Relaxed structures from a DFT study of these cases:
- Mg on In's site with added H near the interface of amorphous HfO2 on amorphous In3GaZn2O8
- Mg on In's site near the interface of amorphous HfO2 on amorphous In3GaZn2O8

They can include metastable forms and reference structures, such as a clean host or a free molecule. Learned potentials proposed many of the starting structures, and made any amorphous part.

A periodic cell (Ga10Hf40In29MgO160Zn20, net moment 1 μB), relaxed in HSE06:
260
Lattice="11 0 0 0 11 0 0 0 26.6804" pbc="T T T"
In 1.712 9.237 0.25
O 4.337 5.785 0.328
O 5.032 0.04 0.52
O 3.471 8.288 0.715
Ga 0.825 4.078 0.751
O 10.503 5.399 0.93
In 9.636 1.826 0.96
Zn 5.064 1.895 1.094
O 0.402 7.791 1.118
O 7.028 5.314 1.431
Zn 6.894 7.397 1.411
O 7.412 9.677 1.462
O 8.847 7.36 1.56
In 9.582 9.408 1.791
In 1.903 0.952 1.876
O 0.588 2.589 1.911
In 4.851 9.523 1.939
O 0.669 10.235 1.865
O 1.935 5.07 1.963
In 3.655 6.535 2.109
Zn 7.2 0.433 2.269
O 3.547 2.168 2.403
Zn 5.923 4.136 2.429
In 8.888 5.284 2.365
Ga 0.723 6.461 2.398
O 9.208 0.422 2.498
O 6.427 2.292 2.531
O 9.152 3.22 2.788
O 5.379 7.634 2.757
O 3.096 10.424 2.875
Zn 3.011 3.823 3.258
O 2.103 7.375 3.258
O 4.599 5.04 3.44
O 5.754 10.716 3.532
In 1.49 9.275 3.629
O 10.486 5.987 3.664
Zn 4.191 0.856 3.805
O 10.22 9.109 3.878
Zn 7.741 2.445 4.001
In 10.974 3.36 4.006
O 0.594 1.3 4.326
O 7.893 5.64 4.261
In 9.898 0.114 4.547
O 1.832 3.987 4.745
In 5.776 6.581 4.655
In 9.235 7.398 4.702
O 7.278 8.114 4.882
O 7.973 0.685 4.993
In 6.598 9.948 5.305
O 3.426 1.348 5.454
O 3.812 6.901 5.614
O 7.046 3.11 5.723
O 9.78 3.681 5.655
O 1.808 9.375 5.66
Ga 8.082 4.669 5.883
In 1.485 1.122 6.229
In 2.59 5.255 6.192
O 4.686 9.721 6.273
O 6.329 5.55 6.373
Ga 3.293 8.48 6.382
O 9.95 7.898 6.58
O 10.623 10.997 6.555
Ga 4.215 0.429 6.839
Zn 5.497 3.635 6.914
In 7.557 1.425 7.004
Zn 0.368 9.151 7.002
O 7.302 10.363 7.234
O 5.495 1.579 7.42
O 3.819 4.304 7.506
O 8.841 5.314 7.48
O 0.999 5.472 7.458
In 10.551 3.946 7.677
O 2.699 0.3 7.855
O 0.818 2.226 7.93
Ga 9.234 7.022 7.985
O 9.033 2.308 8.092
O 2.629 8.141 8.06
Zn 6.358 6.103 8.192
In 10.285 0.603 8.561
O 7.612 7.548 8.749
O 6.313 4.121 8.826
Zn 1.58 6.642 8.916
O 0.41 9.739 8.925
In 6.929 9.586 9.084
Zn 5.331 1.272 9.424
Zn 2.107 1.964 9.383
O 10.541 7.08 9.381
In 2.601 9.813 9.401
In 4.293 4.519 9.567
O 7.196 1.3 9.737
O 8.912 10.099 9.691
O 4.849 10.313 9.655
In 7.985 3.385 9.775
O 10.005 4.246 9.803
O 5.236 6.51 9.783
O 3.958 2.481 9.892
Ga 10.256 8.873 10.2
O 2.67 5.691 10.271
O 10.372 1.176 10.527
O 2.334 0.406 10.733
Ga 9.772 5.901 10.804
O 2.093 8.219 10.781
In 6.907 7.02 11.036
Mg 3.827 7.195 11.058
O 6.584 9.064 11.14
In 8.432 0.615 11.242
O 1.618 2.945 11.17
O 7.981 5.266 11.186
O 9.071 7.667 11.284
In 10.601 3.008 11.624
Ga 5.114 10.102 11.609
Zn 0.73 0.322 11.777
O 8.506 2.712 11.79
In 3.551 1.904 11.931
O 10.877 9.528 11.918
O 4.019 4.033 12.126
In 2.033 4.787 12.066
O 3.631 9.011 12.079
O 5.423 0.857 12.228
O 10.878 5.256 12.155
O 5.286 6.728 12.519
In 1.432 8.329 12.816
Zn 8.081 4.242 12.939
O 8.119 10.664 13.012
O 10.854 1.431 13.138
In 9.137 8.76 13.078
Ga 4.967 5.076 13.26
O 2.28 6.459 13.412
O 2.655 0.981 13.577
O 5.286 9.845 13.733
O 6.404 4.095 13.783
O 1.208 3.877 13.912
O 10.712 7.553 13.857
O 7.716 7.662 14.027
Zn 5.845 7.981 13.972
Hf 6.395 0.42 14.236
Zn 3.414 10.33 14.34
O 9.285 4.625 14.395
Hf 0.094 5.629 14.365
Zn 9.814 0.709 14.702
Hf 1.214 2.004 14.674
O 2.245 8.752 14.738
O 4.34 5.289 15.007
O 5.235 1.926 15.09
O 8.103 0.426 15.388
Hf 3.125 6.948 15.393
O 0.512 10.931 15.39
Zn 8.327 6.719 15.543
O 10.457 2.417 15.654
O 4.893 7.96 15.679
Hf 5.855 3.897 15.761
O 1.53 5.82 15.93
O 2.475 2.385 16.224
O 10.056 5.978 16.236
O 5.892 10.786 16.205
O 3.144 10.727 16.296
O 7.529 2.806 16.354
Hf 9.3 3.883 16.399
O 6.986 5.452 16.363
Hf 1.398 9.732 16.672
Hf 4.359 1.228 16.845
O 7.658 7.945 17.038
Hf 5.819 8.931 17.192
Hf 7.798 0.922 17.316
O 4.706 3.389 17.331
O 2.506 7.811 17.312
O 10.816 8.301 17.388
O 0.125 4.101 17.608
Hf 0.647 6.426 17.683
O 9.48 10.69 17.664
Hf 2.003 3.319 17.904
O 8.648 4.656 18.192
O 5.959 1.278 18.331
O 9.242 2.069 18.268
Hf 7.099 6.021 18.332
Hf 9.048 8.817 18.333
O 5.327 7.393 18.429
O 4.506 9.889 18.528
O 7.231 10.022 18.523
O 1.303 10.679 18.477
O 3.37 1.908 18.675
O 2.182 5.162 18.744
O 0.901 2.135 19.129
Hf 10.492 0.565 19.231
O 5.994 4.815 19.316
Hf 5.25 3.004 19.442
Hf 10.04 3.675 19.433
Hf 3.624 8.141 19.38
O 10.687 5.876 19.517
O 8.359 7.193 19.486
O 1.501 7.715 19.759
O 10.023 9.494 19.995
Hf 5.902 10.696 20.026
Hf 2.505 0.68 20.077
O 6.825 2.454 20.522
Hf 1.531 5.777 20.649
O 4.52 1.037 20.72
O 9.836 1.94 20.712
O 8.706 4.511 20.724
O 3.629 6.569 20.663
O 2.723 9.712 20.735
O 5.082 9.034 20.913
O 0.65 0.19 21.002
O 0.478 3.996 21.041
Hf 9.302 6.348 21.135
O 4.308 3.697 21.152
Hf 0.713 9.08 21.188
O 7.328 10.647 21.383
O 2.309 1.933 21.709
O 0.105 6.984 21.892
Hf 7.486 3.5 22.003
Hf 0.328 2.151 22.07
O 8.046 7.616 22.097
Hf 4.394 5.497 22.231
O 6.41 5.221 22.392
O 2.26 5.638 22.544
Hf 4.156 2.154 22.646
Hf 3.906 9.144 22.587
Hf 8.214 9.53 22.66
O 1.965 8.565 22.82
O 10.227 9.412 22.796
O 4.208 0.04 23.116
O 8.855 5.364 23.075
O 6.193 2.369 23.266
O 8.888 2.623 23.285
O 4.796 7.379 23.276
O 4.039 4.055 23.639
O 0.602 0.683 23.717
O 0.42 3.255 23.814
Hf 7.266 6.593 23.797
Hf 1.346 6.873 23.82
O 7.285 8.651 24.262
O 8.616 10.917 24.252
O 3.208 1.833 24.556
Hf 9.715 4.221 24.55
Hf 7.536 1.712 24.675
Hf 10.514 10.261 24.684
O 3.745 9.211 24.846
O 6.139 0.2 24.938
O 10.935 5.917 24.914
O 5.76 5.816 25.003
O 2.808 6.315 25.048
Hf 1.165 1.917 25.248
O 0.585 8.514 25.236
Hf 4.128 0.126 25.252
O 8.038 3.515 25.489
O 8.418 6.254 25.48
Hf 3.847 4.349 25.604
Hf 4.489 7.401 25.583
Hf 7.3 9.899 26.064
O 10.84 0.594 26.184
O 10.591 3.138 26.209
O 9.301 9.161 26.217
O 2.163 3.515 26.283
Zn 6.765 4.702 26.304
O 5.271 3.207 26.404
Hf 10.025 7.119 26.364
O 2.369 0.291 26.483
O 7.948 0.973 26.637
O 6.039 8.318 26.552

A periodic cell (Ga10Hf40In29MgO160Zn20, net moment 1 μB), relaxed in HSE06:
260
Lattice="11 0 0 0 11 0 0 0 26.6804" pbc="T T T"
O 4.339 5.774 0.327
In 1.715 9.233 0.262
O 5.04 0.026 0.528
O 3.475 8.283 0.719
Ga 0.829 4.069 0.754
O 10.506 5.39 0.924
In 9.638 1.817 0.961
Zn 5.074 1.885 1.102
O 0.404 7.781 1.119
O 7.026 5.304 1.434
Zn 6.899 7.391 1.421
O 7.423 9.669 1.471
O 8.853 7.353 1.57
In 9.604 9.399 1.794
In 1.909 0.936 1.91
O 0.602 2.581 1.918
O 0.694 10.213 1.892
O 1.937 5.062 1.966
In 4.851 9.518 1.956
In 3.658 6.525 2.104
Zn 7.213 0.413 2.302
O 3.56 2.151 2.422
In 8.893 5.27 2.356
Ga 0.727 6.455 2.401
O 9.228 0.41 2.496
O 6.44 2.283 2.525
Zn 5.936 4.131 2.458
O 9.166 3.208 2.775
O 5.376 7.627 2.761
O 3.107 10.409 2.918
Zn 3.017 3.814 3.259
O 2.112 7.359 3.264
O 4.596 5.038 3.448
O 5.763 10.704 3.552
O 10.488 5.975 3.66
In 1.517 9.254 3.685
Zn 4.205 0.848 3.838
O 10.242 9.1 3.883
Zn 7.763 2.434 3.988
In 10.991 3.342 4.004
O 7.885 5.631 4.243
O 0.627 1.278 4.33
In 9.92 0.105 4.549
In 5.756 6.584 4.664
In 9.225 7.391 4.674
O 1.846 3.972 4.753
O 7.267 8.101 4.885
O 7.994 0.676 4.969
In 6.608 9.939 5.33
O 3.452 1.325 5.494
O 9.782 3.665 5.638
O 7.045 3.094 5.697
O 3.811 6.907 5.674
O 1.817 9.298 5.733
Ga 8.07 4.653 5.853
In 2.603 5.242 6.2
In 1.509 1.12 6.253
O 4.707 9.708 6.325
O 6.304 5.519 6.355
Ga 3.317 8.469 6.502
O 10.64 0.001 6.564
O 9.905 7.918 6.551
Ga 4.239 0.415 6.9
Zn 5.494 3.61 6.93
In 7.593 1.431 6.979
Zn 0.327 9.153 7.018
O 7.375 10.37 7.222
O 5.532 1.584 7.418
O 8.807 5.302 7.442
O 1.004 5.477 7.447
O 3.816 4.301 7.537
In 10.544 3.952 7.663
O 2.712 0.291 7.89
O 0.832 2.244 7.922
Ga 9.135 7.033 7.924
O 9.062 2.299 8.085
Zn 6.349 6.071 8.171
O 2.746 8.124 8.232
In 10.308 0.58 8.584
O 7.545 7.568 8.727
O 6.323 4.086 8.824
Zn 1.488 6.665 8.905
O 0.487 9.729 8.934
In 6.975 9.652 9.096
O 10.413 7.015 9.269
Zn 5.387 1.339 9.44
Zn 2.12 1.986 9.365
In 2.69 9.829 9.502
In 4.287 4.538 9.591
O 4.94 10.402 9.579
O 7.256 1.27 9.736
O 8.992 10.062 9.718
In 8.007 3.373 9.763
O 10.018 4.238 9.792
O 5.269 6.446 9.781
O 3.971 2.51 9.89
Ga 10.374 8.795 10.214
O 2.646 5.837 10.306
O 10.404 1.199 10.533
O 2.325 0.482 10.725
Ga 9.788 5.909 10.775
O 1.171 7.881 10.833
In 6.948 7.044 11.004
Mg 3.924 7.208 10.996
O 6.559 9.06 11.13
O 1.635 3.011 11.165
O 7.999 5.285 11.172
In 8.486 0.606 11.251
O 9.124 7.682 11.298
O 3.468 9.036 11.483
In 10.609 3.038 11.612
Ga 5.046 10.073 11.565
Zn 0.762 0.381 11.816
O 8.512 2.719 11.784
In 3.553 1.944 11.926
O 10.926 9.608 11.983
O 4.019 4.096 12.089
In 2.02 4.849 12.075
O 5.391 0.848 12.209
O 10.86 5.257 12.165
O 5.283 6.776 12.504
Zn 8.086 4.253 12.923
In 1.431 8.335 12.873
O 8.099 10.65 13.006
In 9.149 8.767 13.084
O 10.833 1.476 13.152
Ga 4.968 5.122 13.246
O 2.313 6.486 13.44
O 2.626 1.012 13.565
O 5.172 9.832 13.649
O 6.4 4.128 13.76
O 1.211 3.907 13.926
O 10.705 7.568 13.907
O 7.709 7.698 14.039
Zn 5.84 8.014 13.958
Hf 6.357 0.388 14.198
O 9.267 4.642 14.406
Hf 0.074 5.639 14.383
Zn 3.388 10.398 14.383
Zn 9.798 0.721 14.715
Hf 1.194 2.04 14.68
O 2.285 8.777 14.736
O 4.343 5.295 15.002
O 5.244 1.922 15.064
O 8.07 0.436 15.373
Hf 3.136 6.947 15.407
O 0.497 10.932 15.387
Zn 8.317 6.728 15.54
O 10.444 2.428 15.669
Hf 5.862 3.899 15.739
O 4.904 7.957 15.674
O 1.523 5.834 15.94
O 2.473 2.408 16.22
O 5.843 10.752 16.154
O 10.045 5.983 16.254
O 3.113 10.76 16.321
O 7.526 2.811 16.353
Hf 9.285 3.899 16.411
O 6.994 5.445 16.363
Hf 1.377 9.742 16.684
Hf 4.36 1.245 16.833
O 7.652 7.939 17.047
Hf 5.816 8.928 17.192
Hf 7.8 0.93 17.306
O 4.723 3.386 17.315
O 2.503 7.827 17.315
O 10.81 8.306 17.395
O 0.116 4.104 17.616
Hf 0.643 6.432 17.694
O 9.479 10.691 17.658
Hf 1.991 3.321 17.909
O 8.638 4.653 18.207
O 5.956 1.272 18.308
O 9.232 2.066 18.275
Hf 7.093 6.022 18.334
Hf 9.04 8.818 18.335
O 5.317 7.384 18.424
O 4.506 9.882 18.529
O 7.226 10.028 18.507
O 1.29 10.679 18.483
O 3.369 1.916 18.671
O 2.179 5.163 18.746
O 0.894 2.131 19.13
Hf 10.481 0.563 19.239
O 5.987 4.816 19.319
Hf 5.25 3.003 19.436
Hf 10.036 3.673 19.441
Hf 3.618 8.139 19.38
O 10.682 5.872 19.524
O 8.354 7.192 19.489
O 1.494 7.71 19.756
O 10.017 9.496 19.997
Hf 5.898 10.691 20.023
Hf 2.502 0.681 20.074
O 6.824 2.445 20.513
O 4.517 1.031 20.714
O 9.833 1.939 20.719
O 8.704 4.506 20.733
Hf 1.528 5.775 20.656
O 3.625 6.567 20.666
O 2.719 9.71 20.732
O 5.079 9.031 20.912
O 0.647 0.188 21.005
O 0.479 3.991 21.044
Hf 9.299 6.346 21.142
O 4.312 3.69 21.151
Hf 0.71 9.078 21.191
O 7.328 10.636 21.376
O 2.308 1.928 21.708
O 0.104 6.981 21.894
Hf 7.481 3.489 22.002
Hf 0.328 2.146 22.077
O 8.043 7.612 22.101
Hf 4.395 5.491 22.23
O 6.411 5.212 22.395
O 2.26 5.634 22.548
Hf 4.156 2.147 22.647
Hf 3.906 9.139 22.589
Hf 8.212 9.527 22.664
O 1.965 8.562 22.819
O 10.226 9.406 22.797
O 4.21 0.035 23.117
O 8.858 5.364 23.082
O 6.192 2.358 23.263
O 8.885 2.621 23.286
O 4.798 7.373 23.276
O 4.038 4.047 23.637
O 0.602 0.677 23.722
O 0.421 3.246 23.82
Hf 7.267 6.588 23.803
Hf 1.349 6.871 23.826
O 7.286 8.647 24.267
O 8.618 10.915 24.251
O 3.208 1.824 24.557
Hf 9.716 4.214 24.553
Hf 7.536 1.705 24.679
Hf 10.514 10.252 24.688
O 3.75 9.205 24.847
O 6.139 0.194 24.944
O 10.936 5.912 24.914
O 5.76 5.806 25.005
O 2.811 6.312 25.05
O 0.59 8.509 25.24
Hf 4.13 0.119 25.26
Hf 1.169 1.905 25.257
O 8.039 3.509 25.492
O 8.417 6.25 25.487
Hf 3.85 4.34 25.603
Hf 4.493 7.396 25.588
Hf 7.301 9.895 26.076
O 10.848 0.577 26.193
O 10.594 3.124 26.214
O 9.303 9.153 26.22
O 2.164 3.511 26.282
Zn 6.76 4.689 26.31
O 5.269 3.189 26.399
Hf 10.027 7.111 26.366
O 2.378 0.289 26.5
O 7.954 0.964 26.634
O 6.045 8.307 26.558

A periodic cell (Ga10Hf40In29MgO160Zn20, charge -1), relaxed in HSE06:
260
Lattice="11 0 0 0 11 0 0 0 26.6804" pbc="T T T"
O 4.339 5.785 0.321
In 1.716 9.247 0.262
O 5.04 0.032 0.526
O 3.477 8.293 0.712
Ga 0.831 4.078 0.753
O 10.507 5.397 0.915
In 9.634 1.827 0.958
Zn 5.071 1.887 1.118
O 0.405 7.788 1.11
O 7.034 5.309 1.428
Zn 6.899 7.396 1.42
O 7.423 9.682 1.47
O 8.852 7.36 1.558
In 9.607 9.403 1.79
In 1.905 0.947 1.94
O 0.606 2.591 1.913
O 0.697 10.219 1.89
O 1.94 5.071 1.962
In 4.85 9.527 1.959
In 3.66 6.531 2.101
Zn 7.217 0.41 2.339
In 8.9 5.275 2.356
Ga 0.732 6.466 2.398
O 9.236 0.415 2.484
O 3.565 2.155 2.45
O 6.458 2.29 2.514
Zn 5.949 4.135 2.457
O 9.179 3.212 2.769
O 5.375 7.633 2.752
O 3.107 10.412 2.921
Zn 3.028 3.827 3.282
O 2.115 7.375 3.251
O 4.607 5.046 3.435
O 10.488 5.994 3.65
O 5.756 10.707 3.558
In 1.514 9.261 3.692
Zn 4.193 0.837 3.875
O 10.24 9.104 3.874
Zn 7.777 2.452 3.986
In 0.012 3.338 4.014
O 7.89 5.629 4.236
O 0.661 1.269 4.312
In 9.928 0.119 4.535
In 5.747 6.59 4.67
In 9.217 7.395 4.671
O 1.848 4.016 4.757
O 7.992 0.682 4.943
O 7.26 8.11 4.853
In 6.611 9.942 5.342
O 3.455 1.296 5.537
O 9.796 3.668 5.633
O 7.056 3.098 5.691
O 3.805 6.912 5.662
O 1.822 9.315 5.734
Ga 8.08 4.657 5.856
In 1.515 1.066 6.275
In 2.59 5.264 6.25
O 6.316 5.526 6.348
O 4.719 9.703 6.326
O 10.624 0.007 6.53
O 9.901 7.904 6.54
Ga 3.322 8.471 6.515
Zn 5.506 3.592 6.917
Ga 4.241 0.388 6.962
In 7.605 1.428 6.971
Zn 0.31 9.147 6.999
O 7.421 10.366 7.212
O 5.55 1.567 7.416
O 8.819 5.298 7.438
O 3.837 4.28 7.514
O 1.019 5.487 7.524
In 10.568 3.954 7.676
O 2.711 0.246 7.937
O 0.843 2.225 7.918
Ga 9.143 7.031 7.933
O 9.075 2.3 8.066
Zn 6.35 6.065 8.168
O 2.767 8.098 8.223
In 10.291 0.572 8.58
O 7.543 7.569 8.707
O 6.336 4.066 8.806
O 0.448 9.765 8.865
Zn 1.49 6.691 9.048
In 7.017 9.646 9.102
O 10.385 6.997 9.281
Zn 2.133 1.907 9.364
Zn 5.419 1.323 9.455
In 4.301 4.499 9.572
In 2.58 9.716 9.58
O 5.01 10.388 9.56
O 7.29 1.272 9.737
O 9.017 10.049 9.747
In 8.016 3.362 9.764
O 10.02 4.224 9.791
O 5.302 6.427 9.784
O 3.98 2.469 9.887
O 2.73 5.735 10.309
Ga 10.469 8.791 10.268
O 10.419 1.205 10.527
O 1.229 8.033 10.693
O 2.312 0.426 10.755
Ga 9.789 5.906 10.777
In 6.968 7.04 10.993
Mg 3.936 7.169 10.991
O 1.648 2.971 11.173
O 8.001 5.267 11.168
O 6.615 9.056 11.161
In 8.518 0.588 11.258
O 9.137 7.661 11.323
O 3.552 9.006 11.482
Ga 5.085 10.063 11.526
In 10.618 3.038 11.595
Zn 0.742 0.373 11.85
O 8.52 2.709 11.786
In 3.545 1.911 11.925
O 4.035 4.031 12.138
In 2.05 4.814 12.069
O 10.793 9.689 12.103
O 5.386 0.835 12.205
O 10.877 5.236 12.153
O 5.302 6.749 12.507
In 1.372 8.309 12.747
Zn 8.092 4.236 12.916
O 8.042 10.693 13.021
In 9.123 8.787 13.087
O 10.82 1.511 13.164
Ga 4.98 5.099 13.247
O 2.303 6.483 13.406
O 2.615 1.002 13.577
O 5.175 9.835 13.67
O 6.419 4.124 13.782
O 1.231 3.906 13.933
O 10.694 7.532 13.878
Zn 5.827 8.012 13.942
O 7.701 7.744 14.083
Hf 6.349 0.388 14.18
Zn 3.365 10.362 14.343
O 9.26 4.649 14.406
Hf 0.076 5.633 14.361
Zn 9.784 0.739 14.7
Hf 1.191 2.042 14.676
O 2.235 8.771 14.676
O 4.341 5.302 14.998
O 5.235 1.933 15.076
O 8.067 0.447 15.382
Hf 3.112 6.962 15.357
O 0.481 10.956 15.404
Zn 8.325 6.728 15.536
O 10.441 2.443 15.677
Hf 5.849 3.905 15.745
O 4.88 7.964 15.667
O 1.523 5.84 15.928
O 2.471 2.399 16.227
O 5.851 10.765 16.174
O 10.046 5.985 16.254
O 3.116 10.743 16.302
O 7.517 2.822 16.371
Hf 9.281 3.905 16.404
O 6.989 5.453 16.366
Hf 1.375 9.747 16.66
Hf 4.351 1.239 16.824
O 7.642 7.939 17.055
Hf 5.806 8.93 17.175
Hf 7.788 0.934 17.302
O 4.704 3.395 17.325
O 2.487 7.835 17.298
O 10.798 8.31 17.391
O 0.119 4.113 17.618
Hf 0.641 6.44 17.675
O 9.468 10.695 17.664
Hf 1.996 3.327 17.904
O 8.639 4.662 18.209
O 5.945 1.278 18.315
O 9.233 2.07 18.277
Hf 7.09 6.027 18.329
Hf 9.032 8.822 18.333
O 5.308 7.391 18.421
O 4.497 9.886 18.525
O 7.218 10.028 18.513
O 1.287 10.681 18.477
O 3.364 1.917 18.673
O 2.181 5.172 18.745
O 0.894 2.138 19.129
Hf 10.48 0.569 19.229
O 5.984 4.82 19.319
Hf 5.244 3.007 19.43
Hf 10.036 3.676 19.433
Hf 3.612 8.144 19.364
O 10.682 5.881 19.522
O 8.35 7.196 19.492
O 1.492 7.719 19.755
O 10.011 9.498 19.999
Hf 5.894 10.695 20.015
Hf 2.497 0.684 20.068
O 6.82 2.454 20.514
Hf 1.526 5.782 20.646
O 4.514 1.037 20.714
O 9.832 1.943 20.718
O 8.708 4.51 20.734
O 3.622 6.578 20.664
O 2.718 9.716 20.73
O 5.077 9.036 20.908
O 0.645 0.193 21.002
O 0.479 3.998 21.043
O 4.306 3.697 21.148
Hf 9.3 6.351 21.134
Hf 0.708 9.085 21.184
O 7.319 10.643 21.377
O 2.306 1.932 21.706
O 0.102 6.988 21.893
Hf 7.479 3.498 21.997
Hf 0.327 2.154 22.072
O 8.044 7.618 22.098
Hf 4.391 5.498 22.223
O 6.408 5.221 22.39
O 2.258 5.64 22.543
Hf 4.153 2.151 22.641
Hf 3.905 9.147 22.581
Hf 8.211 9.533 22.657
O 1.964 8.57 22.817
O 10.227 9.412 22.795
O 4.207 0.041 23.116
O 8.855 5.369 23.08
O 6.189 2.366 23.261
O 8.884 2.628 23.282
O 4.796 7.381 23.274
O 4.038 4.054 23.634
O 0.604 0.683 23.721
O 0.418 3.252 23.818
Hf 7.267 6.596 23.799
Hf 1.348 6.879 23.819
O 8.618 10.922 24.241
O 7.286 8.656 24.262
Hf 9.715 4.221 24.549
O 3.207 1.831 24.554
Hf 7.537 1.71 24.672
Hf 10.513 10.259 24.684
O 3.748 9.214 24.846
O 6.138 0.201 24.94
O 10.935 5.92 24.907
O 5.761 5.812 25.001
O 2.811 6.32 25.044
O 0.591 8.519 25.237
Hf 4.129 0.128 25.261
Hf 1.169 1.91 25.259
O 8.036 3.516 25.486
O 8.417 6.258 25.48
Hf 3.851 4.348 25.6
Hf 4.493 7.406 25.584
Hf 7.3 9.906 26.076
O 10.848 0.582 26.189
O 10.593 3.13 26.211
O 9.301 9.162 26.214
O 2.161 3.524 26.273
Zn 6.756 4.693 26.308
O 5.26 3.195 26.409
Hf 10.027 7.119 26.361
O 2.379 0.304 26.504
O 7.96 0.971 26.619
O 6.049 8.312 26.552
